Relaxed structures from a DFT study of an As dangling bond (backed by two Ga and one Al) near the interface of Al2O3 on As-terminated GaAs(001)

They can include metastable forms and reference structures, such as a clean host or a free molecule. Learned potentials proposed many of the starting structures, and made any amorphous part.

A reaction's end (Al56As56Ga48H5O78, charge +1), relaxed in r2SCAN:
243
Lattice="11.3358 0 0 0 11.3358 0 -0.0883 -0.3394 31.3893" pbc="T T T"
As 10.424 4.349 0.223
As 3.852 3.675 0.313
As 0.811 6.165 0.253
As 0.795 0.339 0.39
As 7.509 7.358 0.351
As 10.29 9.945 0.571
As 4.824 10.157 0.732
As 6.551 0.558 0.935
Ga 8.554 5.461 1.579
Ga 11.25 2.534 1.746
Ga 2.641 5.223 1.712
Ga 5.434 2.658 1.825
Ga 11.32 7.938 1.793
Ga 5.838 8.191 1.904
Ga 2.725 11.003 1.894
Ga 8.55 10.887 2.094
As 7.112 3.975 3.039
As 4.173 6.743 3.047
As 1.416 9.418 3.209
As 4.106 1.157 3.301
As 9.884 1.171 3.272
As 1.363 3.831 3.269
As 9.824 6.727 3.273
As 7.103 9.532 3.485
Ga 5.626 5.347 4.499
Ga 8.418 2.584 4.637
Ga 11.273 5.287 4.64
Ga 2.85 8.074 4.648
Ga -0.001 10.958 4.598
Ga 5.586 11.044 4.696
Ga 2.752 2.516 4.772
Ga 8.505 8.097 4.818
As 4.249 3.961 6.033
As 1.393 6.693 6.043
As 1.354 1.027 6.09
As 7.04 1.124 6.052
As 9.858 3.915 6.085
As 6.997 6.679 6.076
As 4.195 9.563 6.059
As 9.937 9.591 6.085
Ga 5.627 2.53 7.476
Ga 11.268 2.46 7.489
Ga 2.81 5.32 7.494
Ga 8.435 5.305 7.513
Ga 0.005 8.139 7.472
Ga 5.619 8.156 7.482
Ga 2.788 10.966 7.51
Ga 8.471 11.012 7.47
As 4.222 1.086 8.871
As 9.867 1.065 8.918
As 1.377 3.88 8.877
As 7.033 3.898 8.924
As 9.883 6.746 8.866
As 4.208 6.754 8.906
As 1.384 9.538 8.911
As 7.055 9.575 8.87
Ga 2.8 2.48 10.313
Ga 8.45 2.484 10.338
Ga 5.633 5.347 10.32
Ga 11.282 5.307 10.286
Ga 2.795 8.147 10.349
Ga 8.47 8.151 10.3
Ga 11.284 10.944 10.312
Ga 5.653 11.017 10.295
As 1.38 1.027 11.684
As 4.217 3.934 11.708
As 9.833 3.945 11.72
As 1.367 6.694 11.72
As 7.073 6.736 11.737
As 9.853 9.549 11.742
As 4.229 9.606 11.695
As 7.069 1.059 11.758
Ga 11.243 2.444 13.017
Ga 5.674 2.56 13.111
Ga 11.246 8.073 13.12
Ga 5.67 8.214 13.085
Ga 2.823 10.999 13.149
Ga 2.787 5.302 13.169
Ga 8.476 10.97 13.219
Ga 8.438 5.327 13.251
As 1.348 3.759 14.438
As 9.94 1.084 14.538
As 4.248 1.184 14.486
As 4.275 6.805 14.497
As 1.369 9.483 14.458
As 7.024 9.534 14.619
As 7.024 3.883 14.684
As 9.896 6.72 14.673
Ga 11.218 5.025 15.909
Ga 2.816 8.168 15.921
Ga 0.101 10.968 15.898
Ga 5.648 11.125 15.904
Ga 2.787 2.488 15.994
Ga 5.475 5.305 16.021
Ga 8.525 2.423 16.08
Ga 8.527 8.218 16.124
As 1.907 6.055 17.012
As 9.567 10.143 17.137
As 3.692 10.189 17.148
As 1.84 0.602 17.392
As 3.692 4.337 17.438
As 7.03 1.015 17.539
As 10.12 3.575 17.5
As 7.041 6.683 17.491
H 5.932 2.1 17.716
H 1.417 6.285 18.429
Al 8.696 5.208 18.569
Al 10.048 9.839 19.4
Al 4.249 10.254 19.49
O 9.741 6.114 19.661
Al 6.406 7.39 19.712
O 10.915 8.328 19.947
O 5.08 8.73 20.013
O 5.313 0.28 20.083
O 8.186 4.342 20.136
O 8.42 10.131 20.112
O 2.734 1.987 20.25
O 2.252 7.5 20.22
O 2.586 10.313 20.173
Al 7.275 0.125 20.261
Al 1.488 0.569 20.391
O 5.481 3.238 20.399
O 5.14 6.251 20.441
Al 1.205 9.074 20.382
O 0.068 10.653 20.405
O 8.266 1.599 20.54
Al 4.448 1.786 20.56
O 0.269 1.96 20.59
O 0.362 4.632 20.596
Al 3.956 7.547 20.696
Al 7.249 3.063 20.785
O 2.848 4.686 20.786
Al 1.553 5.916 20.751
O 7.756 7.743 20.779
Al 1.541 3.27 20.91
Al 9.894 4.756 20.892
Al 9.603 7.42 20.893
Al 4.598 4.689 21.104
Al 9.993 1.657 21.261
Al 7.883 9.241 21.841
O 9.707 3.268 22.041
O 9.751 6.056 22.142
O 9.617 8.902 22.138
O 7.207 10.921 22.101
O 1.079 9.06 22.161
O 1.781 0.618 22.272
O 4.406 1.693 22.334
O 3.783 7.713 22.433
Al 10.945 10.123 22.366
O 10.152 0.405 22.486
O 1.334 6.374 22.477
O 7.015 2.899 22.565
O 4.852 4.508 22.826
O 1.489 3.449 22.865
Al 3.408 0.393 23.017
Al 2.086 7.912 23
O 4.128 10.236 22.991
O 6.692 8.527 23.155
Al 4.951 8.808 23.259
Al 5.453 2.618 23.42
Al 8.576 3.061 23.383
Al 1.355 1.806 23.544
Al 7.512 0.23 23.729
Al 1.318 5.066 23.664
Al 9.54 5.942 23.86
O 8.641 1.555 24.214
O 11.206 10.325 24.18
O 8.494 4.516 24.323
O 6.017 0.942 24.357
O 8.759 7.392 24.444
Al 10.049 0.412 24.497
O 2.746 1.147 24.495
O 2.782 5.61 24.544
O 8.658 10.422 24.549
O -0.027 1.804 24.58
Al 4.612 5.059 24.551
O 11.106 5.386 24.618
O 2.07 8.459 24.669
Al 6.75 7.673 24.804
O 4.993 3.336 24.94
O 4.94 8.25 24.937
O 6.28 5.939 24.99
Al 9.13 8.894 25.316
Al 0.79 9.507 25.378
Al 7.495 4.887 25.78
Al 3.499 9.02 25.797
Al 5.626 0.383 25.992
O 4.262 10.612 25.975
Al 2.858 0.548 26.18
Al -0.009 1.998 26.343
Al 2.75 6.07 26.315
O 7.587 8.521 26.255
O 10.74 8.745 26.283
Al 10.834 5.174 26.445
O 1.922 10.338 26.375
O 10.305 0.542 26.499
O 4.143 5.045 26.477
O 8.962 5.606 26.573
Al 4.747 3.402 26.713
O 4.476 1.542 26.839
O 1.695 1.853 26.837
O 7.003 0.076 26.93
O 10.632 3.496 26.908
O 1.154 5.69 26.908
O 6.588 3.843 26.952
O 3.191 7.696 26.966
Al 7.73 8.42 27.978
Al 11.131 8.705 28.097
Al 10.327 0.342 28.265
Al 8.83 5.652 28.342
O 3.781 3.167 28.451
O 10.559 5.563 28.534
O 7.461 6.757 28.514
Al 6.955 0.152 28.643
Al 1.727 2.362 28.581
O 9.42 8.642 28.611
Al 4.46 1.415 28.743
Al 6.86 3.574 28.71
O 1.054 7.646 28.71
O 0.204 10.37 28.651
O 11.147 1.822 28.753
Al 1.063 5.772 28.845
Al 2.988 7.723 28.756
Al 10.569 3.596 28.877
O 8.561 3.992 28.909
O 5.16 -0.216 29.006
O 6.274 1.945 29
O 1.069 3.948 28.976
O 8.809 0.045 29.138
O 2.675 0.883 29.059
O 2.916 5.93 29.13
O 7.116 9.546 29.221
O 4.874 7.802 29.286
O 5.723 4.88 29.359
O 2.967 9.439 29.373
Al 3.961 4.535 29.615
Al 1.762 10.742 29.551
Al 6.136 6.587 29.746
Al 4.785 9.559 29.726
Al 8.806 9.745 29.953
H 1.114 2.217 30.685
H 6.82 0.426 30.868
H 1.812 2.462 30.885

A reaction's end (Al56As56Ga48H5O78, charge +1), relaxed in r2SCAN:
243
Lattice="11.3358 0 0 0 11.3358 0 -0.0883 -0.3394 31.3893" pbc="T T T"
As 9.48 3.368 0.342
As 3.64 3.555 0.265
As 1.133 6.526 0.335
As 7.563 7.325 0.327
As 0.866 0.399 0.4
H 0.087 5.457 0.605
As 10.308 10.028 0.558
As 4.849 10.151 0.737
As 6.559 0.588 0.94
Ga 8.5 5.324 1.546
Ga 2.742 5.259 1.749
Ga 11.187 2.452 1.767
Ga 5.362 2.668 1.778
Ga 0.017 8.085 1.857
Ga 5.893 8.193 1.893
Ga 2.751 11.009 1.908
Ga 8.568 10.932 2.109
As 7.026 3.959 3.073
As 4.246 6.745 3.082
As 1.328 3.851 3.2
As 9.838 6.691 3.179
As 4.112 1.157 3.305
As 1.434 9.484 3.282
As 9.922 1.113 3.379
As 7.136 9.532 3.478
Ga 8.398 2.56 4.633
Ga 5.623 5.325 4.563
Ga 11.266 5.286 4.612
Ga 2.711 2.525 4.73
Ga 2.86 8.067 4.652
Ga -0.001 10.939 4.703
Ga 5.595 11.03 4.693
Ga 8.528 8.045 4.769
As 4.209 3.939 6.043
As 1.391 6.675 6.034
As 1.367 1.043 6.119
As 7.035 1.105 6.064
As 9.846 3.916 6.066
As 7.015 6.675 6.086
As 9.925 9.528 6.108
As 4.205 9.554 6.065
Ga 5.611 2.512 7.473
Ga 11.258 2.467 7.488
Ga 2.795 5.307 7.501
Ga 8.442 5.295 7.516
Ga 0.008 8.105 7.486
Ga 5.63 8.147 7.483
Ga 2.8 10.963 7.517
Ga 8.467 10.981 7.471
As 4.226 1.073 8.888
As 9.864 1.05 8.908
As 1.364 3.874 8.89
As 7.027 3.884 8.915
As 4.208 6.742 8.9
As 9.886 6.722 8.884
As 1.387 9.526 8.906
As 7.053 9.561 8.886
Ga 2.794 2.468 10.315
Ga 8.444 2.467 10.327
Ga 5.632 5.334 10.313
Ga 11.278 5.292 10.304
Ga 2.797 8.136 10.344
Ga 8.471 8.134 10.306
Ga 11.284 10.932 10.305
Ga 5.654 11.003 10.306
As 1.377 1.011 11.686
As 4.215 3.923 11.706
As 9.825 3.924 11.722
As 1.369 6.684 11.722
As 7.069 6.719 11.74
As 9.856 9.537 11.742
As 4.226 9.591 11.7
As 7.072 1.047 11.76
Ga 11.238 2.428 13.014
Ga 5.673 2.548 13.106
Ga 11.248 8.061 13.12
Ga 5.665 8.197 13.086
Ga 2.785 5.29 13.166
Ga 8.434 5.309 13.25
Ga 2.821 10.984 13.15
Ga 8.478 10.956 13.216
As 1.346 3.744 14.433
As 9.939 1.069 14.536
As 4.249 1.171 14.483
As 4.268 6.789 14.502
As 1.368 9.468 14.464
As 7.022 9.52 14.614
As 7.021 3.865 14.684
As 9.897 6.702 14.67
Ga 11.218 5.006 15.906
Ga 2.814 8.155 15.928
Ga 0.098 10.956 15.896
Ga 5.651 11.114 15.9
Ga 2.786 2.473 15.986
Ga 5.468 5.283 16.014
Ga 8.523 2.404 16.076
Ga 8.525 8.201 16.112
As 1.907 6.03 17.019
As 9.551 10.137 17.12
As 3.692 10.183 17.14
As 1.839 0.592 17.39
As 3.692 4.313 17.436
As 7.031 1.001 17.544
As 10.12 3.551 17.496
As 7.035 6.664 17.474
H 5.934 2.087 17.727
H 1.4 6.226 18.441
Al 8.692 5.191 18.544
Al 10.054 9.845 19.376
Al 4.261 10.262 19.476
O 9.752 6.103 19.618
Al 6.404 7.385 19.686
O 10.92 8.326 19.911
O 5.094 8.735 19.992
O 5.313 0.292 20.084
O 8.195 4.339 20.127
O 8.435 10.145 20.11
O 2.744 1.984 20.241
O 2.27 7.503 20.183
O 2.6 10.303 20.157
Al 7.275 0.13 20.253
Al 1.217 9.067 20.345
Al 1.507 0.556 20.383
O 5.49 3.259 20.427
O 5.146 6.257 20.445
O 0.084 10.642 20.381
O 8.253 1.606 20.569
Al 4.457 1.802 20.564
O 0.279 1.946 20.612
O 0.376 4.626 20.579
Al 1.574 5.914 20.698
Al 3.966 7.561 20.68
O 7.757 7.745 20.742
Al 7.255 3.081 20.811
O 2.863 4.678 20.769
Al 9.6 7.415 20.837
Al 1.554 3.264 20.889
Al 9.906 4.747 20.857
Al 4.602 4.706 21.134
Al 9.992 1.652 21.269
Al 7.887 9.233 21.819
O 9.714 3.272 22.045
O 9.746 6.058 22.09
O 9.614 8.867 22.105
O 1.085 9.044 22.125
O 7.191 10.907 22.091
O 1.835 0.587 22.256
O 4.425 1.721 22.343
Al 10.94 10.077 22.326
O 10.14 0.354 22.448
O 1.39 6.37 22.433
O 3.792 7.726 22.417
O 7.022 2.969 22.598
O 1.521 3.433 22.838
O 4.825 4.547 22.87
Al 3.46 0.394 23.023
Al 2.096 7.92 22.979
O 4.188 10.242 22.99
O 6.711 8.499 23.148
Al 4.973 8.793 23.252
Al 5.46 2.651 23.445
Al 8.594 3.082 23.405
Al 1.397 1.785 23.496
Al 1.374 5.058 23.602
Al 7.485 0.224 23.718
Al 9.566 5.97 23.798
O 11.151 10.232 24.15
O 8.643 1.539 24.172
Al 10.033 0.358 24.411
O 6.004 0.95 24.36
O 8.573 4.536 24.377
O 2.771 1.159 24.49
O -0.009 1.688 24.477
O 11.155 5.418 24.503
O 8.794 7.384 24.453
O 8.629 10.409 24.524
Al 4.626 5.083 24.615
O 2.738 5.583 24.614
O 2.078 8.479 24.644
Al 6.773 7.673 24.807
O 4.949 8.223 24.93
O 5.049 3.362 24.982
O 6.344 5.941 25.043
Al 9.157 8.902 25.306
Al 0.783 9.503 25.37
Al 7.587 4.924 25.844
Al 3.501 8.986 25.78
Al 5.595 0.375 25.992
O 4.241 10.591 25.971
Al 2.843 0.555 26.179
Al -0.032 1.943 26.215
Al 10.868 5.038 26.234
O 7.607 8.525 26.243
O 10.748 8.743 26.295
Al 2.684 6.011 26.404
O 1.885 10.37 26.362
O 10.304 0.497 26.466
O 4.15 5.064 26.495
O 10.624 3.426 26.65
O 9.141 5.624 26.677
O 4.445 1.538 26.834
O 1.634 1.852 26.837
Al 4.787 3.424 26.753
O 6.967 0.06 26.932
O 6.651 3.899 27.006
O 1.028 5.629 27.021
O 3.137 7.675 26.955
Al 7.722 8.434 27.97
Al 11.126 8.713 28.104
Al 10.286 0.304 28.226
O 3.855 3.216 28.423
Al 8.849 5.675 28.413
O 7.442 6.752 28.473
Al 6.916 0.178 28.643
Al 1.504 2.35 28.569
O 9.402 8.68 28.61
Al 4.411 1.456 28.747
O 1.06 7.651 28.711
O 0.196 10.376 28.655
O 11.068 1.765 28.837
Al 6.892 3.583 28.766
Al 2.967 7.729 28.754
O 8.627 4.005 28.932
O 5.116 -0.179 29.022
O 6.272 1.959 28.986
Al 1.037 5.768 28.955
O 8.768 0.039 29.105
O 2.595 0.974 29.079
O 2.894 5.877 29.061
O 0.799 3.928 29.17
O 10.415 5.977 29.19
O 7.068 9.536 29.221
O 4.835 7.793 29.293
O 5.743 4.882 29.429
O 2.957 9.466 29.352
Al 10.39 3.308 29.56
Al 3.976 4.516 29.642
Al 1.751 10.773 29.555
Al 6.137 6.608 29.748
Al 4.778 9.572 29.728
Al 8.768 9.764 29.963
H 10.363 6.342 30.094
H 6.856 0.413 30.873

A reaction's end (Al56As56Ga48H5O78, charge +1), relaxed in r2SCAN:
243
Lattice="11.3358 0 0 0 11.3358 0 -0.0883 -0.3394 31.3893" pbc="T T T"
As 10.132 3.994 0.187
As 3.57 3.577 0.284
As 7.496 7.342 0.323
As 0.85 0.394 0.381
H 11.209 5.02 0.444
As 1.816 7.215 0.402
As 10.3 10.019 0.571
As 4.816 10.158 0.736
As 6.522 0.593 0.92
Ga 8.491 5.421 1.559
Ga 11.281 2.47 1.733
Ga 5.327 2.696 1.749
Ga 2.762 5.367 1.734
Ga 0.108 8.133 1.876
Ga 5.87 8.215 1.911
Ga 2.74 11.038 1.913
Ga 8.551 10.949 2.086
As 7.042 3.978 3.019
As 4.272 6.779 3.138
As 1.36 3.919 3.184
As 9.89 6.74 3.156
As 4.118 1.191 3.303
As 9.906 1.186 3.3
As 1.44 9.561 3.341
As 7.137 9.565 3.472
Ga 8.412 2.613 4.61
Ga 11.282 5.319 4.609
Ga 5.678 5.372 4.563
Ga 2.744 2.597 4.718
Ga 2.878 8.12 4.678
Ga 8.572 8.105 4.748
Ga 0.004 11.042 4.691
Ga 5.609 11.073 4.691
As 7.055 1.153 6.049
As 4.251 3.989 6.037
As 1.401 6.718 6.032
As 1.384 1.123 6.109
As 9.856 3.958 6.059
As 7.067 6.725 6.077
As 4.227 9.604 6.076
As 9.945 9.602 6.091
Ga 11.271 2.521 7.491
Ga 5.632 2.554 7.471
Ga 8.466 5.338 7.519
Ga 2.817 5.351 7.492
Ga 0.02 8.161 7.473
Ga 5.657 8.188 7.477
Ga 2.807 11.018 7.508
Ga 8.478 11.03 7.466
As 4.239 1.118 8.882
As 9.878 1.096 8.905
As 1.382 3.924 8.886
As 7.045 3.927 8.913
As 4.228 6.785 8.891
As 9.906 6.772 8.878
As 1.4 9.575 8.897
As 7.07 9.606 8.881
Ga 2.805 2.51 10.311
Ga 8.457 2.508 10.328
Ga 11.295 5.339 10.302
Ga 5.643 5.372 10.31
Ga 2.811 8.178 10.334
Ga 8.484 8.175 10.302
Ga 5.663 11.043 10.301
Ga 11.293 10.973 10.301
As 1.387 1.051 11.679
As 4.225 3.962 11.704
As 9.839 3.966 11.718
As 1.383 6.728 11.719
As 7.081 6.758 11.734
As 4.236 9.63 11.695
As 9.866 9.577 11.737
As 7.08 1.086 11.757
Ga 11.245 2.462 13.013
Ga 5.678 2.582 13.106
Ga 11.254 8.098 13.115
Ga 5.674 8.232 13.081
Ga 2.825 11.021 13.145
Ga 2.795 5.326 13.165
Ga 8.441 5.345 13.246
Ga 8.483 10.99 13.214
As 1.352 3.779 14.431
As 9.944 1.101 14.535
As 4.25 1.204 14.482
As 4.279 6.825 14.496
As 1.373 9.504 14.455
As 7.027 9.553 14.612
As 7.027 3.9 14.681
As 9.9 6.739 14.666
Ga 11.218 5.04 15.9
Ga 2.817 8.186 15.916
Ga 0.102 10.984 15.895
Ga 5.65 11.143 15.898
Ga 2.787 2.505 15.99
Ga 5.474 5.319 16.015
Ga 8.524 2.435 16.074
Ga 8.527 8.234 16.115
As 1.905 6.069 17.006
As 3.692 10.204 17.14
As 9.565 10.158 17.131
As 1.839 0.615 17.39
As 3.691 4.353 17.433
As 7.029 1.026 17.538
As 10.122 3.585 17.489
As 7.036 6.694 17.483
H 5.931 2.111 17.716
H 1.41 6.29 18.423
Al 8.681 5.204 18.553
Al 10.031 9.833 19.391
Al 4.233 10.246 19.483
O 9.723 6.107 19.65
Al 6.385 7.383 19.704
O 10.895 8.32 19.937
O 5.059 8.72 20.007
O 5.3 0.271 20.075
O 8.17 4.327 20.119
O 8.401 10.118 20.104
O 2.716 1.977 20.243
O 2.234 7.491 20.213
O 2.567 10.301 20.161
Al 7.259 0.113 20.255
Al 1.469 0.559 20.377
O 5.464 3.23 20.395
O 5.121 6.243 20.434
Al 1.187 9.064 20.375
O 0.05 10.642 20.401
O 8.247 1.587 20.542
Al 4.431 1.776 20.549
O 0.247 1.949 20.581
O 0.342 4.62 20.588
Al 1.533 5.905 20.735
Al 3.937 7.538 20.692
Al 7.232 3.054 20.779
O 2.827 4.675 20.779
O 7.732 7.732 20.777
Al 1.521 3.257 20.9
Al 9.873 4.744 20.875
Al 9.58 7.412 20.879
Al 4.578 4.68 21.098
Al 9.974 1.647 21.257
Al 7.862 9.225 21.84
O 9.685 3.259 22.038
O 9.718 6.044 22.123
O 9.596 8.888 22.133
O 7.189 10.905 22.095
O 1.06 9.045 22.154
O 1.758 0.6 22.258
O 4.387 1.675 22.323
O 3.76 7.694 22.43
Al 10.927 10.11 22.357
O 10.134 0.394 22.482
O 1.31 6.359 22.463
O 6.995 2.89 22.561
O 4.83 4.501 22.82
O 1.47 3.423 22.851
Al 3.387 0.372 22.997
Al 2.062 7.895 22.995
O 4.115 10.219 22.972
O 6.669 8.511 23.163
Al 4.925 8.788 23.262
Al 5.434 2.593 23.412
Al 8.555 3.044 23.381
Al 1.33 1.781 23.534
Al 1.302 5.041 23.637
Al 7.493 0.21 23.724
Al 9.504 5.924 23.833
O 8.621 1.536 24.21
O 11.187 10.31 24.17
O 5.998 0.92 24.35
O 8.476 4.495 24.336
O 8.738 7.366 24.445
Al 10.029 0.391 24.491
O 2.725 1.121 24.477
Al 4.586 5.038 24.546
O 2.748 5.591 24.538
O 8.636 10.4 24.544
O -0.047 1.783 24.584
O 11.071 5.337 24.57
O 2.041 8.439 24.666
Al 6.72 7.65 24.808
O 4.961 3.31 24.926
O 4.908 8.216 24.938
O 6.264 5.915 24.997
Al 9.102 8.872 25.315
Al 0.763 9.491 25.373
Al 7.477 4.87 25.796
Al 3.466 8.983 25.808
Al 5.604 0.346 25.981
O 4.238 10.576 25.955
Al 2.843 0.518 26.156
Al 2.719 6.038 26.316
O 7.563 8.49 26.258
O 10.711 8.728 26.276
Al -0.027 1.953 26.353
Al 10.784 5.086 26.36
O 1.894 10.323 26.371
O 10.287 0.499 26.494
O 4.114 5.016 26.457
O 8.974 5.574 26.594
Al 4.715 3.371 26.696
O 4.451 1.504 26.821
O 1.688 1.835 26.814
O 6.977 0.042 26.924
O 10.613 3.45 26.928
O 6.547 3.826 26.95
O 1.095 5.6 26.861
O 3.137 7.663 26.977
Al 7.705 8.37 27.984
Al 11.099 8.667 28.088
Al 10.308 0.298 28.261
O 3.738 3.128 28.415
Al 8.821 5.61 28.371
Al 1.733 2.345 28.546
O 7.421 6.7 28.504
Al 6.927 0.1 28.639
O 9.396 8.585 28.617
Al 4.437 1.373 28.724
O 11.158 1.768 28.734
Al 6.805 3.546 28.709
O 10.534 5.484 28.671
Al 1.03 5.692 28.72
O 0.998 7.567 28.666
O 0.179 10.324 28.657
Al 2.926 7.676 28.793
Al 10.533 3.526 28.935
O 8.502 3.952 28.888
O 5.128 -0.261 28.992
O 6.228 1.911 28.989
O 2.856 5.847 29.03
O 8.788 0.003 29.127
O 2.65 0.879 29.075
O 1.047 3.886 29.075
O 7.099 9.507 29.215
O 4.816 7.76 29.3
O 2.922 9.425 29.333
O 5.654 4.834 29.39
Al 1.735 10.733 29.544
Al 3.885 4.472 29.615
Al 6.087 6.547 29.745
Al 4.722 9.525 29.728
Al 8.788 9.703 29.957
H 6.822 0.396 30.851
H 0.773 6.036 30.926

A reaction's end (Al56As56Ga48H5O78, charge +1), relaxed in r2SCAN:
243
Lattice="11.3358 0 0 0 11.3358 0 -0.0883 -0.3394 31.3893" pbc="T T T"
As 10.412 4.357 0.222
As 3.6 3.51 0.259
As 0.794 6.181 0.255
As 0.822 0.417 0.374
As 7.363 7.339 0.413
As 10.289 10.002 0.552
As 4.785 10.17 0.731
As 6.509 0.575 0.932
Ga 8.493 5.453 1.588
Ga 11.27 2.558 1.716
Ga 2.601 5.2 1.695
Ga 5.318 2.66 1.769
Ga 11.292 7.963 1.783
Ga 2.7 11.027 1.897
Ga 5.743 8.211 1.952
Ga 8.518 10.909 2.075
As 7.032 3.956 3.004
As 4.112 6.725 3.055
As 9.868 1.195 3.239
As 1.384 9.433 3.198
As 4.079 1.156 3.312
As 1.334 3.842 3.284
As 9.791 6.736 3.255
As 7.078 9.546 3.48
Ga 5.591 5.342 4.493
Ga 8.374 2.581 4.603
Ga 11.234 5.296 4.636
Ga 2.797 8.072 4.644
Ga 11.299 10.973 4.582
Ga 5.564 11.048 4.701
Ga 2.724 2.518 4.778
Ga 8.476 8.102 4.807
As 7.018 1.129 6.049
As 4.221 3.962 6.036
As 1.352 6.695 6.046
As 4.165 9.556 6.047
As 1.323 1.027 6.085
As 9.811 3.915 6.063
As 6.968 6.679 6.063
As 9.909 9.596 6.074
Ga 5.605 2.532 7.474
Ga 11.233 2.464 7.474
Ga 2.782 5.324 7.491
Ga 8.405 5.306 7.503
Ga 11.308 8.146 7.47
Ga 5.591 8.154 7.472
Ga 2.762 10.963 7.501
Ga 8.447 11.013 7.463
As 4.199 1.083 8.862
As 9.843 1.066 8.912
As 1.347 3.879 8.865
As 7.011 3.899 8.921
As 9.855 6.745 8.859
As 4.185 6.754 8.9
As 1.361 9.538 8.906
As 7.031 9.574 8.86
Ga 2.776 2.478 10.301
Ga 8.429 2.484 10.333
Ga 5.611 5.348 10.315
Ga 11.259 5.308 10.279
Ga 2.775 8.148 10.344
Ga 8.446 8.15 10.293
Ga 11.264 10.946 10.306
Ga 5.632 11.016 10.287
As 1.363 1.026 11.678
As 4.197 3.931 11.699
As 9.815 3.943 11.715
As 1.349 6.691 11.713
As 7.053 6.735 11.733
As 9.835 9.547 11.733
As 4.212 9.605 11.69
As 7.051 1.056 11.751
Ga 11.227 2.443 13.012
Ga 5.657 2.559 13.104
Ga 11.231 8.073 13.112
Ga 5.654 8.213 13.082
Ga 2.808 10.999 13.143
Ga 2.772 5.3 13.163
Ga 8.421 5.325 13.244
Ga 8.461 10.968 13.213
As 1.335 3.756 14.432
As 9.927 1.08 14.532
As 4.234 1.182 14.482
As 4.262 6.801 14.493
As 1.356 9.481 14.451
As 7.012 9.53 14.614
As 7.01 3.879 14.677
As 9.883 6.716 14.665
Ga 11.207 5.023 15.901
Ga 2.804 8.166 15.915
Ga 0.09 10.964 15.894
Ga 5.639 11.125 15.898
Ga 2.775 2.487 15.991
Ga 5.465 5.302 16.018
Ga 8.515 2.421 16.073
Ga 8.519 8.213 16.118
As 1.892 6.056 17.006
As 9.559 10.136 17.135
As 3.684 10.186 17.141
As 1.831 0.597 17.39
As 3.677 4.337 17.433
As 7.025 1.011 17.534
As 10.117 3.566 17.491
As 7.044 6.67 17.488
H 5.927 2.095 17.716
H 1.4 6.285 18.423
Al 8.703 5.198 18.572
Al 10.052 9.825 19.395
Al 4.255 10.242 19.481
O 9.749 6.101 19.667
Al 6.414 7.379 19.708
O 10.921 8.315 19.942
O 5.086 8.718 20.003
O 5.32 0.267 20.077
O 8.196 4.331 20.139
O 8.425 10.118 20.109
O 2.743 1.977 20.24
O 2.258 7.484 20.215
O 2.592 10.298 20.162
Al 7.281 0.113 20.26
Al 1.495 0.558 20.377
O 5.493 3.228 20.395
O 5.15 6.24 20.436
Al 1.212 9.06 20.374
O 0.075 10.639 20.398
O 8.271 1.587 20.539
Al 4.457 1.776 20.55
O 0.276 1.949 20.589
O 0.371 4.619 20.594
Al 3.964 7.534 20.688
Al 7.259 3.053 20.788
O 2.858 4.674 20.785
Al 1.562 5.902 20.754
O 7.764 7.73 20.777
Al 1.551 3.259 20.906
Al 9.903 4.745 20.898
Al 9.612 7.406 20.897
Al 4.609 4.678 21.103
Al 9.999 1.647 21.26
Al 7.892 9.228 21.837
O 9.715 3.256 22.045
O 9.625 8.887 22.134
O 7.215 10.908 22.098
O 9.761 6.042 22.152
O 1.089 9.044 22.152
O 1.797 0.603 22.256
O 4.419 1.682 22.325
O 3.792 7.698 22.425
Al 10.955 10.107 22.355
O 10.155 0.387 22.476
O 1.341 6.359 22.48
O 7.029 2.895 22.568
O 4.869 4.497 22.824
O 1.503 3.439 22.861
Al 3.425 0.375 22.999
Al 2.096 7.898 22.994
O 4.147 10.219 22.977
O 6.706 8.512 23.154
Al 4.963 8.788 23.253
Al 5.465 2.605 23.416
Al 8.587 3.054 23.392
Al 1.374 1.791 23.525
Al 7.524 0.216 23.725
Al 1.333 5.052 23.672
Al 9.562 5.926 23.874
O 8.653 1.539 24.21
O 11.222 10.314 24.167
O 6.027 0.928 24.347
O 8.521 4.499 24.35
Al 10.061 0.394 24.477
O 2.762 1.129 24.477
Al 4.64 5.048 24.549
O 2.805 5.597 24.537
O 8.775 7.377 24.451
O 8.671 10.407 24.545
O -0.015 1.786 24.552
O 11.126 5.373 24.64
O 2.083 8.45 24.661
Al 6.766 7.655 24.802
O 5.011 3.321 24.938
O 4.95 8.225 24.93
O 6.307 5.922 24.991
Al 9.138 8.881 25.321
Al 0.803 9.499 25.368
Al 7.521 4.886 25.811
Al 3.512 9 25.788
Al 5.636 0.368 25.981
O 4.276 10.592 25.957
Al 2.877 0.529 26.158
Al 0.011 1.977 26.308
Al 2.78 6.051 26.305
O 7.592 8.509 26.256
O 10.756 8.737 26.275
O 1.932 10.33 26.369
O 10.331 0.527 26.487
O 4.181 5.043 26.468
Al 10.853 5.145 26.48
O 8.973 5.605 26.616
Al 4.768 3.394 26.711
O 4.485 1.522 26.827
O 1.713 1.838 26.808
O 7.011 0.066 26.92
O 10.655 3.453 26.914
O 1.209 5.617 26.914
O 6.599 3.838 26.969
O 3.195 7.683 26.961
Al 7.726 8.405 27.981
Al 11.144 8.696 28.085
Al 10.35 0.34 28.251
O 3.793 3.157 28.418
Al 8.867 5.669 28.408
Al 1.754 2.347 28.54
O 10.622 5.488 28.463
O 7.444 6.746 28.53
Al 6.959 0.143 28.631
O 9.428 8.639 28.592
Al 4.47 1.406 28.73
Al 6.866 3.574 28.727
O 1.053 7.614 28.691
Al 2.983 7.713 28.75
O 0.211 10.358 28.652
O 11.191 1.794 28.775
Al 1.102 5.729 28.835
Al 10.6 3.557 28.892
O 8.567 3.998 28.938
O 5.159 -0.229 28.992
O 6.278 1.936 28.997
O 8.823 0.065 29.113
O 2.681 0.891 29.067
O 1.112 3.897 29.053
O 2.933 5.918 29.145
O 7.139 9.556 29.214
O 4.863 7.81 29.274
O 5.698 4.851 29.404
O 2.946 9.434 29.369
Al 3.932 4.485 29.637
Al 1.76 10.754 29.552
Al 6.101 6.575 29.744
Al 4.757 9.561 29.728
Al 8.828 9.774 29.921
H 9.773 6.435 30.165
H 9.09 6.654 30.418
H 6.786 0.409 30.862
